Relaxed structures: Ge0.90625Sn0.09375/Si on Si0.5Ge0.5(110)

Each layer is strained to the substrate's lattice, and an alloy is one quasirandom cell.

Bulk Ge0.90625Sn0.09375, strained in its (110) plane (29 Ge and 3 Sn atoms), relaxed in r2SCAN+rVV10:
32
Lattice="7.8362 0 0 0 11.082 0 0 0 8.273" pbc="T T T"
Ge 0.008 5.516 1.047
Ge 3.936 0.048 1.055
Ge 7.824 0.067 1.065
Ge 1.936 4.091 1.056
Ge 5.892 4.099 1.059
Ge 3.902 5.437 1.142
Ge 5.895 9.698 1.058
Ge 1.95 9.776 1.14
Ge 5.878 8.253 3.012
Ge 3.929 1.418 3.09
Ge 7.826 1.402 3.091
Ge 1.939 2.779 3.095
Ge 5.897 2.786 3.098
Ge 0.014 6.88 3.085
Ge 3.899 6.884 3.079
Ge 1.953 8.336 3.097
Ge 1.945 9.796 5.045
Ge 0.047 0.141 5.144
Ge 5.893 4.093 5.14
Ge 3.928 5.466 5.054
Ge 3.865 0.123 5.151
Ge 1.939 4.114 5.152
Ge 7.82 5.544 5.16
Sn 5.887 9.657 5.173
Ge 5.873 2.791 7.239
Sn 1.892 8.452 7.223
Ge 0.013 1.392 7.252
Ge 3.902 1.386 7.252
Ge 1.96 2.813 7.251
Sn 3.97 6.783 7.251
Ge 7.8 6.814 7.259
Ge 5.964 8.312 7.355

A superlattice of the two layers (58 Ge, 64 Si and 6 Sn atoms), relaxed in r2SCAN:
128
Lattice="7.8362 0 0 0 11.082 0 0 0 31.7695" pbc="T T T"
Ge 0.001 0.006 1.016
Ge 3.914 0.021 1.038
Ge 1.959 4.13 0.993
Ge 5.874 4.154 1.008
Ge 0.013 5.567 1.013
Ge 3.902 5.569 0.979
Ge 1.961 9.657 1
Ge 5.872 9.66 0.995
Ge 0.003 1.404 3.017
Ge 1.947 2.817 3.045
Ge 5.886 2.796 3.033
Ge 3.896 6.878 3.028
Ge 5.876 8.251 2.979
Ge 3.912 1.412 3.059
Ge 0.016 6.877 3.079
Ge 1.954 8.337 3.051
Ge 3.932 5.453 5.002
Ge 1.939 9.812 4.993
Ge 3.862 0.137 5.131
Ge 0.048 0.172 5.099
Ge 1.936 4.109 5.128
Ge 5.894 4.071 5.105
Ge 7.814 5.537 5.142
Sn 5.89 9.676 5.129
Ge 0.014 1.395 7.228
Ge 3.901 1.388 7.236
Ge 1.96 2.817 7.232
Ge 5.873 2.792 7.218
Sn 3.971 6.787 7.198
Ge 7.795 6.817 7.233
Sn 1.888 8.458 7.175
Ge 5.963 8.327 7.317
Ge 3.934 0.049 9.31
Ge 7.826 0.067 9.315
Ge 1.939 4.099 9.31
Ge 5.891 4.105 9.31
Ge 0.008 5.525 9.299
Ge 5.894 9.699 9.307
Ge 3.905 5.452 9.38
Ge 1.951 9.769 9.381
Ge 3.927 1.416 11.347
Ge 7.828 1.401 11.347
Ge 0.012 6.884 11.339
Ge 3.903 6.889 11.33
Ge 1.954 8.339 11.348
Ge 5.879 8.265 11.272
Ge 1.94 2.786 11.352
Ge 5.896 2.789 11.352
Ge 3.931 5.48 13.316
Ge 1.946 9.785 13.31
Ge 0.053 0.146 13.409
Ge 3.863 0.126 13.413
Ge 1.941 4.119 13.413
Ge 5.892 4.092 13.4
Ge 7.818 5.552 13.415
Sn 5.889 9.657 13.446
Ge 0.022 1.389 15.526
Ge 3.898 1.383 15.518
Ge 1.963 2.845 15.529
Ge 5.875 2.803 15.509
Sn 3.972 6.772 15.538
Ge 7.793 6.792 15.532
Sn 1.885 8.454 15.505
Ge 5.966 8.326 15.649
Si 3.937 0.014 17.515
Si 7.826 0.042 17.545
Si 5.893 4.114 17.547
Si 7.831 5.483 17.534
Si 1.943 4.137 17.557
Si 5.898 9.742 17.558
Si 1.95 9.825 17.633
Si 3.923 5.401 17.657
Si 3.932 1.399 19.426
Si 1.952 2.729 19.439
Si 3.922 6.939 19.439
Si 7.835 6.941 19.402
Si 1.96 8.301 19.431
Si 5.88 8.304 19.429
Si 7.826 1.397 19.462
Si 5.887 2.746 19.456
Si 1.962 4.168 21.321
Si 5.876 4.182 21.33
Si 0.004 5.538 21.316
Si 3.916 5.544 21.345
Si 1.963 9.688 21.344
Si 5.875 9.693 21.339
Si 0.001 11.047 21.337
Si 3.919 11.06 21.322
Si 0 1.39 23.227
Si 3.919 1.392 23.222
Si 1.959 2.759 23.224
Si 5.878 2.761 23.225
Si 0.002 6.932 23.23
Si 1.961 8.297 23.248
Si 5.876 8.294 23.239
Si 3.917 6.932 23.25
Si 1.958 4.158 25.132
Si 5.878 4.158 25.135
Si 0 5.525 25.132
Si 3.918 5.522 25.141
Si 1.958 9.707 25.14
Si 5.878 9.704 25.133
Si 3.919 11.073 25.132
Si 7.835 11.073 25.135
Si 3.918 1.394 27.038
Si 7.835 1.393 27.038
Si 1.958 2.757 27.036
Si 5.878 2.758 27.039
Si 0 6.93 27.037
Si 3.917 6.93 27.036
Si 1.959 8.299 27.037
Si 5.877 8.296 27.031
Si 1.958 4.161 28.939
Si 5.877 4.163 28.941
Si 0 5.523 28.942
Si 3.917 5.52 28.931
Si 1.958 9.713 28.931
Si 5.876 9.708 28.923
Si 3.92 11.067 28.939
Si 7.833 11.067 28.935
Si 3.921 1.398 30.834
Si 7.831 1.397 30.827
Si 1.957 2.73 30.82
Si 5.876 2.746 30.831
Si -0.001 6.953 30.822
Si 3.917 6.953 30.8
Si 1.959 8.289 30.806
Si 5.875 8.291 30.801
